Relaxed structures from a DFT study of In on Ga's site at the coherent twin boundary on (111) in GaP (F-43m); a rotation twin

They can include metastable forms, forms that only their symmetry keeps from distorting, and reference structures, such as a clean host or a free molecule. Many lattices were held, and may come from another functional. Learned potentials proposed many of the starting structures, and made any amorphous part.

A periodic cell with the fault and a point defect at one site (143 Ga, 1 In and 144 P atoms), relaxed in r2SCAN:
288
Lattice="11.5961 -6.695 0 0 13.3901 0 0 0 37.8991" pbc="T T T"
P 5.792 -3.344 2.342
P 9.663 -3.349 2.346
P 3.866 0 2.346
P 1.934 3.346 2.346
P 9.665 3.347 2.346
P 5.806 3.351 2.342
P 0 6.687 2.342
P 7.732 6.695 2.346
P 1.932 10.042 2.346
P 0.001 -0.001 2.35
P 7.731 -0.001 2.35
P 3.866 6.694 2.35
Ga 7.723 -4.459 3.124
Ga 1.934 -1.116 3.138
Ga 5.797 -1.115 3.137
Ga 9.663 -1.119 3.137
Ga 0.001 2.232 3.138
Ga 3.874 2.236 3.123
Ga 7.734 2.232 3.137
Ga 1.934 5.576 3.137
Ga 5.8 5.581 3.137
Ga 9.664 5.579 3.138
Ga 0 8.917 3.123
Ga 3.863 8.927 3.137
P 7.716 -4.456 5.485
P 1.934 -1.117 5.505
P 5.796 -1.115 5.504
P 9.664 -1.121 5.504
P 0.001 2.231 5.505
P 3.883 2.24 5.485
P 7.736 2.232 5.505
P 1.935 5.574 5.504
P 5.803 5.58 5.505
P 9.665 5.579 5.505
P 0.001 8.908 5.484
P 3.862 8.927 5.505
Ga 9.644 -5.568 6.266
Ga 3.865 -2.232 6.297
Ga 7.728 -2.23 6.292
Ga 1.955 1.127 6.267
Ga 5.804 1.116 6.292
Ga 9.664 1.11 6.292
Ga 0.001 4.461 6.297
Ga 3.871 4.465 6.292
Ga 7.734 4.463 6.298
Ga 1.934 7.805 6.292
Ga 5.795 7.812 6.292
Ga 0.001 11.134 6.266
P 9.556 -5.517 8.618
P 2.044 1.178 8.619
P 0.002 11.031 8.618
P 3.863 -2.23 8.665
P 7.714 -2.218 8.659
P 5.822 1.123 8.659
P 9.661 1.091 8.659
P 0.002 4.457 8.665
P 3.886 4.477 8.659
P 7.737 4.465 8.665
P 1.938 7.786 8.659
P 5.778 7.818 8.659
Ga 5.794 -3.345 9.46
Ga 9.642 -3.32 9.458
In 0.002 -0.001 9.465
Ga 3.903 0.005 9.458
Ga 7.732 -0.001 9.46
Ga 9.652 3.312 9.458
Ga 1.958 3.375 9.458
Ga 5.806 3.35 9.46
Ga 0.002 6.687 9.46
Ga 3.867 6.694 9.46
Ga 7.696 6.7 9.458
Ga 1.948 10.007 9.458
P 9.663 -3.349 11.839
P 3.868 0 11.839
P 7.732 -0.002 11.84
P 1.936 3.346 11.839
P 5.801 3.346 11.839
P 9.666 3.344 11.839
P 0.002 6.693 11.839
P 3.867 6.693 11.84
P 7.732 6.695 11.839
P 1.933 10.039 11.839
P 5.799 10.041 11.839
P 0.001 -0.001 11.978
Ga 3.866 -2.233 12.63
Ga 7.731 -2.233 12.632
Ga 5.8 1.114 12.633
Ga 9.665 1.113 12.633
Ga 0.002 4.461 12.63
Ga 3.868 4.462 12.632
Ga 7.733 4.462 12.63
Ga 1.935 7.808 12.633
Ga 5.799 7.809 12.633
Ga 9.647 -5.57 12.664
Ga 1.953 1.125 12.664
Ga 0.002 11.136 12.664
P 9.653 -5.573 15.023
P 3.865 -2.232 14.996
P 7.729 -2.232 14.999
P 1.945 1.121 15.023
P 5.801 1.117 14.999
P 9.666 1.112 14.999
P 0.001 4.462 14.996
P 3.869 4.463 14.999
P 7.733 4.463 14.996
P 1.933 7.807 14.999
P 5.797 7.812 14.999
P 0.001 11.144 15.023
Ga 7.722 -4.459 15.801
Ga 1.935 -1.118 15.792
Ga 5.797 -1.115 15.786
Ga 9.663 -1.119 15.786
Ga 0.001 2.233 15.792
Ga 3.875 2.236 15.801
Ga 7.734 2.231 15.786
Ga 1.935 5.576 15.786
Ga 5.8 5.58 15.786
Ga 9.662 5.577 15.792
Ga 0.001 8.915 15.801
Ga 3.864 8.926 15.786
P 7.725 -4.46 18.164
P 1.933 -1.116 18.158
P 5.797 -1.114 18.153
P 9.662 -1.117 18.153
P 0 2.233 18.158
P 3.87 2.235 18.164
P 7.732 2.232 18.153
P 1.933 5.578 18.153
P 5.798 5.58 18.153
P 9.661 5.578 18.158
P -0.001 8.921 18.164
P 3.863 8.927 18.153
Ga 5.792 -3.344 18.947
Ga 9.662 -3.347 18.945
Ga -0.001 0 18.943
Ga 3.866 0.001 18.945
Ga 7.73 0 18.941
Ga 1.933 3.348 18.945
Ga 9.663 3.346 18.945
Ga 5.802 3.35 18.947
Ga -0.001 6.689 18.947
Ga 3.865 6.695 18.941
Ga 7.729 6.696 18.945
Ga 1.932 10.041 18.945
P 5.795 -3.345 21.312
P 9.662 -3.346 21.31
P -0.001 0.001 21.308
P 3.865 0.001 21.31
P 7.73 0.001 21.307
P 1.933 3.349 21.31
P 5.799 3.35 21.312
P 9.662 3.347 21.31
P -0.001 6.693 21.311
P 3.865 6.696 21.307
P 7.729 6.696 21.31
P 1.932 10.043 21.311
Ga 9.662 -5.579 22.096
Ga 3.863 -2.23 22.099
Ga 7.729 -2.23 22.097
Ga 1.932 1.116 22.097
Ga 5.798 1.117 22.097
Ga 9.662 1.115 22.097
Ga -0.001 4.462 22.099
Ga 3.865 4.465 22.097
Ga 7.731 4.465 22.099
Ga 1.932 7.811 22.097
Ga 5.796 7.812 22.097
Ga -0.001 11.159 22.097
P 9.662 -5.578 24.462
P 3.864 -2.23 24.464
P 7.729 -2.23 24.463
P 11.595 -2.231 24.464
P 1.932 1.117 24.462
P 5.797 1.118 24.463
P 9.662 1.117 24.463
P 3.865 4.465 24.463
P 7.73 4.465 24.464
P 11.595 4.464 24.463
P 1.931 7.812 24.463
P 5.796 7.813 24.463
Ga 7.729 -4.462 25.25
Ga 3.864 2.233 25.25
Ga 11.595 2.233 25.25
Ga 11.595 -4.462 25.25
Ga 1.931 -1.114 25.25
Ga 5.797 -1.114 25.251
Ga 9.662 -1.115 25.25
Ga 7.73 2.233 25.251
Ga 1.932 5.58 25.25
Ga 5.797 5.581 25.251
Ga 9.662 5.581 25.25
Ga 3.863 8.928 25.251
P 7.729 -4.462 27.614
P 11.595 -4.462 27.615
P 1.931 -1.114 27.615
P 5.796 -1.114 27.615
P 9.662 -1.114 27.615
P 3.864 2.233 27.614
P 7.729 2.233 27.615
P 11.594 2.233 27.615
P 1.931 5.581 27.615
P 5.796 5.581 27.615
P 9.662 5.581 27.615
P 3.864 8.928 27.615
Ga 11.594 -6.694 28.407
Ga 5.796 -3.346 28.408
Ga 9.662 -3.346 28.407
Ga 3.863 0.002 28.407
Ga 7.729 0.002 28.408
Ga 11.594 0.001 28.408
Ga 1.931 3.349 28.407
Ga 5.796 3.349 28.408
Ga 9.662 3.349 28.407
Ga 3.864 6.696 28.408
Ga 7.729 6.697 28.407
Ga 1.931 10.044 28.407
P 11.594 -6.693 30.784
P 5.796 -3.345 30.785
P 9.661 -3.346 30.785
P 3.864 0.002 30.785
P 7.729 0.002 30.785
P 11.594 0.002 30.785
P 1.931 3.349 30.785
P 5.796 3.35 30.786
P 9.662 3.349 30.785
P 3.864 6.697 30.785
P 7.729 6.697 30.785
P 1.931 10.044 30.785
Ga 7.729 -4.461 31.575
Ga 11.595 -4.461 31.574
Ga 1.931 -1.114 31.573
Ga 5.796 -1.113 31.575
Ga 9.662 -1.114 31.574
Ga 3.864 2.234 31.575
Ga 7.73 2.233 31.575
Ga 11.595 2.234 31.575
Ga 1.931 5.581 31.574
Ga 5.797 5.582 31.575
Ga 9.662 5.581 31.574
Ga 3.864 8.928 31.574
P 7.729 -4.462 33.939
P 11.595 -4.463 33.938
P 1.931 -1.114 33.938
P 5.797 -1.114 33.939
P 9.662 -1.115 33.939
P 3.864 2.233 33.94
P 7.73 2.233 33.939
P 11.595 2.233 33.94
P 1.932 5.58 33.939
P 5.797 5.581 33.939
P 9.663 5.581 33.938
P 3.864 8.928 33.939
Ga 9.662 -5.578 34.726
Ga 3.863 -2.23 34.724
Ga 7.73 -2.23 34.727
Ga 11.595 -2.231 34.724
Ga 1.931 1.117 34.726
Ga 5.797 1.117 34.727
Ga 9.662 1.117 34.727
Ga 3.864 4.465 34.727
Ga 7.731 4.465 34.724
Ga 11.595 4.465 34.726
Ga 1.932 7.812 34.727
Ga 5.797 7.812 34.727
P 9.663 -5.579 37.092
P 3.863 -2.23 37.089
P 7.73 -2.231 37.093
P 1.932 1.116 37.092
P 5.798 1.116 37.093
P 9.663 1.116 37.093
P 0 4.461 37.089
P 3.865 4.464 37.093
P 7.732 4.465 37.089
P 1.932 7.811 37.093
P 5.797 7.811 37.093
P 0 11.159 37.092
Ga 5.794 -3.345 37.877
Ga 9.663 -3.347 37.879
Ga 0 0 37.882
Ga 3.865 0 37.88
Ga 7.731 0 37.882
Ga 1.932 3.348 37.879
Ga 5.801 3.35 37.877
Ga 9.663 3.348 37.879
Ga 0 6.692 37.877
Ga 3.865 6.695 37.882
Ga 7.731 6.696 37.88
Ga 1.932 10.043 37.879

A periodic cell with the fault and a point defect at one site (143 Ga, 1 In and 144 P atoms), relaxed in r2SCAN:
288
Lattice="11.5961 -6.695 0 0 13.3901 0 0 0 37.8991" pbc="T T T"
P 5.798 -3.348 2.348
P 9.665 -3.349 2.35
P 7.73 0 2.347
P 9.664 3.347 2.347
P 0 6.694 2.348
P 3.866 6.693 2.347
P 7.732 6.695 2.347
P 1.933 10.043 2.35
P 0 -0.001 2.35
P 3.866 -0.001 2.35
P 1.933 3.347 2.35
P 5.797 3.346 2.35
Ga 7.731 -4.463 3.134
Ga 1.933 -1.115 3.14
Ga 5.799 -1.117 3.138
Ga 9.662 -1.116 3.134
Ga 0.002 2.23 3.14
Ga 3.864 2.23 3.14
Ga 7.732 2.232 3.134
Ga 1.933 5.579 3.137
Ga 5.8 5.579 3.135
Ga 9.664 5.578 3.137
Ga 0.001 8.925 3.135
Ga 3.866 8.924 3.135
P 7.729 -4.462 5.499
P 1.934 -1.115 5.507
P 5.8 -1.117 5.504
P 9.661 -1.115 5.5
P 0.002 2.23 5.507
P 3.865 2.23 5.507
P 7.735 2.233 5.499
P 1.934 5.579 5.504
P 5.803 5.58 5.5
P 9.664 5.578 5.504
P 0.002 8.922 5.5
P 3.866 8.922 5.5
Ga 9.66 -5.577 6.286
Ga 7.732 -2.232 6.293
Ga 11.593 -2.23 6.285
Ga 1.934 1.115 6.306
Ga 5.804 1.118 6.286
Ga 9.665 1.116 6.291
Ga 3.871 4.466 6.286
Ga 7.733 4.463 6.293
Ga 1.934 7.81 6.293
Ga 5.8 7.81 6.291
Ga 0.001 11.152 6.286
Ga 3.867 11.152 6.286
P 11.589 -2.225 8.648
P 5.81 1.12 8.648
P 3.876 4.47 8.648
P 9.655 7.814 8.648
P 0 11.147 8.648
P 3.869 11.147 8.648
P 7.733 -2.232 8.66
P 1.935 1.115 8.677
P 9.665 1.116 8.656
P 7.733 4.463 8.66
P 1.935 7.811 8.66
P 5.8 7.81 8.656
Ga 3.888 -0.013 9.428
Ga 1.935 3.371 9.427
Ga 11.578 6.683 9.428
Ga 5.803 -3.351 9.455
Ga 9.666 -3.348 9.454
Ga 7.737 -0.001 9.455
Ga 5.8 3.347 9.454
Ga 9.663 3.344 9.455
Ga 0 6.698 9.455
Ga 3.869 6.698 9.455
Ga 7.729 6.694 9.455
Ga 1.935 10.042 9.453
P 9.67 -3.35 11.834
P 3.979 -0.064 11.791
P 7.755 -0.006 11.835
P 11.593 0.023 11.835
P 5.796 3.346 11.835
P 9.648 3.332 11.835
P 1.935 3.477 11.791
P 11.487 6.631 11.791
P 3.873 6.718 11.835
P 7.711 6.689 11.835
P 1.935 10.048 11.834
P 5.818 10.027 11.835
Ga 7.738 -2.234 12.627
Ga 11.583 -2.199 12.627
In 1.935 1.116 12.629
Ga 5.836 1.113 12.627
Ga 9.665 1.116 12.633
Ga 11.578 4.434 12.627
Ga 3.882 4.496 12.627
Ga 7.728 4.461 12.627
Ga 1.935 7.817 12.627
Ga 5.8 7.811 12.632
Ga 9.63 7.808 12.627
Ga 3.888 11.129 12.627
P 9.666 -5.578 14.996
P 3.868 -2.231 14.995
P 7.735 -2.231 14.994
P 5.801 1.118 14.996
P 9.666 1.117 14.999
P 0.002 4.465 14.996
P 3.868 4.466 14.996
P 7.731 4.464 14.994
P 1.935 7.815 14.994
P 5.801 7.813 14.999
P 0.002 11.16 14.996
P 1.937 1.118 15.133
Ga 7.733 -4.462 15.787
Ga 11.582 -4.452 15.818
Ga 5.802 -1.115 15.784
Ga 9.665 -1.114 15.787
Ga 3.886 2.244 15.82
Ga 7.733 2.233 15.787
Ga 1.935 5.582 15.784
Ga 5.8 5.581 15.787
Ga 9.664 5.58 15.784
Ga 0.002 8.929 15.787
Ga 3.867 8.928 15.787
Ga 1.935 12.256 15.818
P 7.732 -4.46 18.154
P 11.586 -4.455 18.178
P 5.8 -1.114 18.152
P 9.663 -1.114 18.155
P 3.879 2.24 18.18
P 7.733 2.235 18.155
P 1.934 5.581 18.152
P 5.802 5.581 18.154
P 9.665 5.581 18.151
P 0.003 8.927 18.154
P 3.866 8.927 18.154
P 1.934 12.262 18.178
Ga 5.798 -3.346 18.942
Ga -0.001 0 18.946
Ga 3.869 0 18.947
Ga 7.731 0.003 18.942
Ga 9.667 3.349 18.942
Ga 1.934 3.352 18.947
Ga 0 6.695 18.942
Ga 3.868 6.695 18.942
Ga 7.733 6.699 18.942
Ga 9.655 -3.34 18.958
Ga 5.809 3.355 18.958
Ga 1.934 10.033 18.957
P 11.594 -6.695 21.312
P 5.797 -3.346 21.309
P 9.658 -3.344 21.32
P 3.866 0 21.313
P 7.729 0.001 21.309
P 1.932 3.35 21.313
P 9.663 3.349 21.309
P 5.802 3.351 21.32
P -0.001 6.695 21.309
P 3.864 6.695 21.309
P 7.73 6.696 21.309
P 1.932 10.038 21.32
Ga 9.661 -5.579 22.1
Ga 3.865 -2.232 22.1
Ga 7.726 -2.229 22.103
Ga 11.594 -2.23 22.1
Ga 1.932 1.117 22.098
Ga 5.798 1.116 22.1
Ga 9.662 1.117 22.096
Ga 3.865 4.465 22.1
Ga 7.733 4.466 22.103
Ga 11.594 4.463 22.1
Ga 1.932 7.807 22.102
Ga 5.797 7.811 22.096
P 7.726 -2.231 24.467
P 11.593 -2.231 24.466
P 1.93 1.116 24.464
P 5.795 1.115 24.466
P 9.661 1.115 24.463
P 3.862 4.464 24.466
P 7.729 4.464 24.467
P 11.593 4.463 24.466
P 1.93 7.809 24.467
P 5.795 7.811 24.463
P 9.66 7.81 24.466
P 3.863 11.158 24.466
Ga 11.593 -4.463 25.252
Ga 5.794 -1.116 25.255
Ga 9.66 -1.116 25.252
Ga 3.862 2.231 25.252
Ga 7.728 2.231 25.252
Ga 11.592 2.231 25.252
Ga 1.93 5.578 25.255
Ga 5.795 5.58 25.252
Ga 9.661 5.579 25.254
Ga 3.862 8.926 25.252
Ga 7.727 8.926 25.252
Ga 1.93 12.274 25.252
P 11.592 -4.464 27.617
P 5.794 -1.116 27.619
P 9.659 -1.116 27.617
P 3.861 2.231 27.617
P 7.727 2.231 27.617
P 11.592 2.231 27.617
P 1.928 5.579 27.619
P 5.794 5.579 27.617
P 9.66 5.579 27.618
P 3.862 8.926 27.617
P 7.727 8.926 27.617
P 1.929 12.274 27.617
Ga 9.659 -3.348 28.409
Ga 3.861 0 28.41
Ga 7.727 0 28.41
Ga 11.592 0 28.41
Ga 1.928 3.347 28.41
Ga 5.794 3.347 28.409
Ga 9.659 3.347 28.41
Ga 3.861 6.695 28.41
Ga 7.726 6.695 28.41
Ga 11.592 6.695 28.41
Ga 1.928 10.042 28.409
Ga 5.794 10.042 28.41
P 9.661 -3.348 30.787
P 3.863 0 30.787
P 7.728 0 30.787
P 11.593 0 30.788
P 1.93 3.347 30.788
P 5.795 3.347 30.787
P 9.66 3.347 30.787
P 3.863 6.695 30.787
P 7.728 6.695 30.787
P 11.593 6.695 30.788
P 1.93 10.042 30.787
P 5.796 10.042 30.788
Ga 11.594 -4.463 31.577
Ga 5.796 -1.116 31.577
Ga 9.661 -1.116 31.577
Ga 3.863 2.231 31.577
Ga 7.728 2.231 31.577
Ga 11.594 2.232 31.577
Ga 1.93 5.579 31.577
Ga 5.795 5.579 31.577
Ga 9.661 5.579 31.577
Ga 3.863 8.927 31.577
Ga 7.729 8.926 31.577
Ga 1.93 12.274 31.577
P 11.594 -4.464 33.941
P 5.796 -1.117 33.941
P 9.662 -1.116 33.941
P 3.863 2.231 33.941
P 7.729 2.231 33.941
P 11.594 2.231 33.941
P 1.931 5.579 33.941
P 5.796 5.579 33.941
P 9.661 5.578 33.941
P 3.863 8.926 33.941
P 7.729 8.926 33.941
P 1.931 12.274 33.941
Ga 3.863 -2.232 34.728
Ga 7.73 -2.232 34.729
Ga 11.595 -2.232 34.728
Ga 1.931 1.116 34.728
Ga 5.796 1.115 34.728
Ga 9.662 1.116 34.728
Ga 3.863 4.463 34.728
Ga 7.729 4.463 34.729
Ga 11.594 4.463 34.728
Ga 1.931 7.811 34.729
Ga 5.796 7.81 34.728
Ga 9.662 7.81 34.728
P 3.864 -2.232 37.094
P 7.73 -2.233 37.094
P 1.932 1.115 37.094
P 5.796 1.115 37.094
P 9.662 1.115 37.094
P -0.001 4.462 37.094
P 3.864 4.462 37.094
P 7.729 4.462 37.094
P 1.932 7.811 37.095
P 5.797 7.81 37.094
P 9.663 7.81 37.094
P -0.001 11.158 37.094
Ga 5.797 -3.348 37.881
Ga 9.663 -3.349 37.883
Ga -0.001 -0.001 37.883
Ga 3.864 -0.001 37.883
Ga 7.73 -0.001 37.881
Ga 1.932 3.346 37.883
Ga 5.796 3.346 37.883
Ga 9.663 3.347 37.881
Ga -0.001 6.694 37.882
Ga 3.864 6.694 37.881
Ga 7.73 6.694 37.881
Ga 1.932 10.043 37.883

A periodic cell with the fault and a point defect at one site (143 Ga, 1 In and 144 P atoms), relaxed in r2SCAN:
288
Lattice="11.5961 -6.695 0 0 13.3901 0 0 0 37.8991" pbc="T T T"
P 5.795 -3.346 2.348
P 9.648 -3.338 2.328
P 0.001 0 2.35
P 3.866 0 2.349
P 7.728 0.003 2.348
P 1.934 3.347 2.349
P 9.668 3.349 2.348
P 5.815 3.357 2.327
P 0 6.691 2.348
P 3.867 6.691 2.348
P 7.735 6.698 2.348
P 1.933 10.023 2.328
Ga 7.728 -4.461 3.137
Ga 11.576 -4.45 3.11
Ga 5.798 -1.115 3.14
Ga 9.66 -1.113 3.136
Ga 3.888 2.244 3.109
Ga 7.736 2.234 3.136
Ga 1.934 5.578 3.14
Ga 5.803 5.582 3.136
Ga 9.665 5.58 3.14
Ga 0 8.922 3.137
Ga 3.866 8.922 3.136
Ga 1.934 12.25 3.11
P 11.486 -4.4 5.462
P 5.795 -1.115 5.509
P 9.645 -1.103 5.505
P 7.752 2.239 5.505
P 11.593 2.208 5.506
P 3.976 2.294 5.461
P 1.933 5.573 5.508
P 5.816 5.592 5.505
P 9.667 5.58 5.509
P 3.869 8.903 5.505
P 7.71 8.934 5.505
P 1.933 12.146 5.462
Ga 7.726 -2.23 6.301
Ga 11.575 -2.203 6.298
In 1.933 1.115 6.298
Ga 5.834 1.118 6.298
Ga 9.663 1.115 6.299
Ga 11.582 4.429 6.299
Ga 3.887 4.491 6.299
Ga 7.737 4.465 6.302
Ga 1.933 7.803 6.301
Ga 5.798 7.809 6.299
Ga 9.628 7.813 6.298
Ga 3.881 11.125 6.299
P 9.663 -5.58 8.668
P 7.729 -2.232 8.668
P 5.798 1.114 8.668
P 9.664 1.114 8.666
P -0.001 4.461 8.667
P 3.866 4.46 8.668
P 7.732 4.462 8.669
P 1.933 7.807 8.668
P 5.798 7.809 8.667
P 0.001 11.156 8.667
P 3.865 11.156 8.668
P 1.933 1.114 8.801
Ga 9.662 -3.348 9.464
Ga 3.882 -0.012 9.496
Ga 7.731 0 9.463
Ga 5.799 3.346 9.465
Ga 9.665 3.345 9.463
Ga 1.932 3.365 9.496
Ga -0.001 6.692 9.464
Ga 3.867 6.692 9.463
Ga 7.731 6.695 9.463
Ga 11.579 6.684 9.496
Ga 1.933 10.039 9.463
Ga 5.797 10.039 9.464
P 9.663 -3.35 11.844
P 7.731 -0.002 11.843
P 11.595 -0.001 11.843
P 5.796 3.345 11.845
P 9.662 3.345 11.843
P 3.865 6.694 11.843
P 7.729 6.693 11.843
P 1.932 10.042 11.843
P 5.798 10.04 11.843
P 3.874 -0.008 11.867
P 1.932 3.357 11.867
P 11.586 6.688 11.867
Ga 7.731 -2.234 12.633
Ga 11.59 -2.229 12.644
Ga 1.932 1.114 12.636
Ga 5.804 1.115 12.644
Ga 9.663 1.114 12.634
Ga 3.869 4.466 12.644
Ga 7.729 4.461 12.633
Ga 11.593 4.455 12.643
Ga 1.932 7.81 12.633
Ga 5.797 7.809 12.634
Ga 9.656 7.811 12.643
Ga 3.866 11.15 12.643
P 7.729 -2.233 14.999
P 11.593 -2.231 15.006
P 1.932 1.114 15.002
P 5.8 1.116 15.006
P 9.663 1.114 14.999
P 3.867 4.464 15.006
P 7.73 4.462 14.999
P 1.932 7.809 14.999
P 5.797 7.81 15
P 9.66 7.811 15.006
P -0.001 11.154 15.006
P 3.865 11.154 15.006
Ga 11.595 -4.464 15.79
Ga 5.798 -1.117 15.789
Ga 9.66 -1.116 15.79
Ga 3.864 2.23 15.79
Ga 7.732 2.231 15.79
Ga 1.932 5.578 15.789
Ga 5.8 5.579 15.79
Ga 9.662 5.577 15.789
Ga -0.001 8.923 15.79
Ga 3.864 8.923 15.79
Ga 7.728 8.927 15.79
Ga 1.932 12.272 15.79
P 7.729 -4.463 18.156
P 1.932 -1.117 18.155
P 5.798 -1.117 18.155
P 9.661 -1.116 18.155
P -0.001 2.231 18.156
P 3.865 2.231 18.155
P 7.732 2.232 18.155
P 1.932 5.579 18.155
P 5.799 5.579 18.156
P 9.663 5.578 18.155
P 0 8.924 18.155
P 3.865 8.924 18.155
Ga 9.662 -3.348 18.942
Ga 3.865 -0.001 18.942
Ga 7.729 0 18.943
Ga 11.595 -0.002 18.943
Ga 1.932 3.347 18.942
Ga 5.798 3.347 18.942
Ga 9.664 3.347 18.943
Ga 3.865 6.693 18.943
Ga 7.731 6.695 18.943
Ga 1.932 10.041 18.942
Ga 5.796 10.042 18.943
Ga -0.001 13.389 18.942
P 9.662 -3.348 21.308
P 3.865 -0.001 21.308
P 7.73 -0.001 21.308
P 11.595 -0.001 21.308
P 1.932 3.347 21.308
P 5.797 3.347 21.308
P 9.663 3.347 21.308
P 3.865 6.694 21.308
P 7.73 6.694 21.308
P 1.932 10.041 21.308
P 5.797 10.041 21.308
P -0.001 13.389 21.308
Ga 9.663 -5.58 22.096
Ga 7.729 -2.232 22.095
Ga 11.595 -2.233 22.095
Ga 1.932 1.115 22.095
Ga 5.797 1.115 22.095
Ga 9.662 1.115 22.096
Ga 3.864 4.462 22.095
Ga 7.73 4.463 22.095
Ga 1.932 7.809 22.095
Ga 5.797 7.81 22.096
Ga -0.001 11.157 22.096
Ga 3.864 11.157 22.095
P 9.663 -5.579 24.461
P 3.865 -2.232 24.461
P 7.73 -2.232 24.461
P 1.932 1.116 24.461
P 5.798 1.116 24.461
P 9.663 1.116 24.461
P -0.001 4.463 24.461
P 3.865 4.463 24.461
P 7.73 4.463 24.461
P 1.932 7.81 24.461
P 5.798 7.811 24.461
P 0 11.158 24.461
Ga 7.73 -4.463 25.248
Ga 1.932 -1.116 25.248
Ga 5.797 -1.116 25.248
Ga 9.662 -1.116 25.248
Ga -0.001 2.232 25.248
Ga 3.864 2.231 25.248
Ga 7.73 2.232 25.248
Ga 1.932 5.579 25.248
Ga 5.797 5.579 25.248
Ga 9.663 5.579 25.248
Ga -0.001 8.927 25.248
Ga 3.864 8.926 25.248
P 7.73 -4.462 27.613
P 1.932 -1.115 27.612
P 5.798 -1.115 27.613
P 9.663 -1.115 27.613
P -0.001 2.233 27.612
P 3.865 2.233 27.612
P 7.73 2.233 27.613
P 1.932 5.58 27.613
P 5.798 5.58 27.613
P 9.663 5.58 27.613
P 0 8.928 27.613
P 3.865 8.928 27.613
Ga 5.798 -3.347 28.406
Ga 9.663 -3.347 28.405
Ga 0 0.001 28.405
Ga 3.864 0.001 28.405
Ga 7.73 0.001 28.405
Ga 1.932 3.348 28.404
Ga 5.798 3.348 28.406
Ga 9.663 3.348 28.405
Ga -0.001 6.696 28.406
Ga 3.865 6.696 28.405
Ga 7.73 6.696 28.405
Ga 1.932 10.043 28.406
P 5.798 -3.346 30.783
P 9.664 -3.346 30.783
P 0.001 0.002 30.782
P 3.865 0.002 30.782
P 7.731 0.001 30.783
P 1.933 3.349 30.782
P 5.799 3.349 30.784
P 9.664 3.349 30.783
P 0 6.697 30.783
P 3.866 6.697 30.783
P 7.731 6.697 30.782
P 1.933 10.044 30.783
Ga 7.731 -4.462 31.572
Ga 1.933 -1.114 31.572
Ga 5.798 -1.113 31.57
Ga 9.664 -1.114 31.573
Ga 0.001 2.234 31.572
Ga 3.866 2.233 31.572
Ga 7.732 2.233 31.573
Ga 1.933 5.58 31.57
Ga 5.799 5.581 31.572
Ga 9.665 5.581 31.57
Ga 0 8.929 31.573
Ga 3.866 8.928 31.573
P 7.732 -4.462 33.937
P 1.934 -1.114 33.937
P 5.798 -1.114 33.933
P 9.664 -1.114 33.937
P 0.001 2.233 33.937
P 3.866 2.233 33.937
P 7.732 2.233 33.937
P 1.934 5.579 33.933
P 5.799 5.581 33.937
P 9.666 5.582 33.933
P 0.001 8.928 33.937
P 3.867 8.928 33.937
Ga 9.665 -5.578 34.723
Ga 3.867 -2.229 34.724
Ga 7.73 -2.228 34.72
Ga 1.934 1.118 34.726
Ga 5.799 1.117 34.723
Ga 9.665 1.118 34.725
Ga 0.002 4.465 34.724
Ga 3.866 4.465 34.723
Ga 7.735 4.467 34.72
Ga 1.934 7.81 34.72
Ga 5.799 7.812 34.725
Ga 0.001 11.161 34.724
P 9.665 -5.577 37.089
P 3.866 -2.231 37.089
P 7.726 -2.226 37.085
P 1.934 1.117 37.092
P 5.799 1.117 37.089
P 9.665 1.117 37.092
P 0.001 4.464 37.089
P 3.867 4.464 37.089
P 7.739 4.468 37.084
P 1.934 7.804 37.085
P 5.799 7.812 37.092
P 0.002 11.16 37.09
Ga 5.798 -3.346 37.88
Ga 9.657 -3.341 37.866
Ga 0.001 0.001 37.881
Ga 3.867 0.001 37.881
Ga 7.73 0.003 37.879
Ga 1.934 3.349 37.88
Ga 9.667 3.349 37.879
Ga 5.808 3.353 37.865
Ga 0.001 6.694 37.879
Ga 3.868 6.694 37.879
Ga 7.734 6.698 37.879
Ga 1.934 10.034 37.866
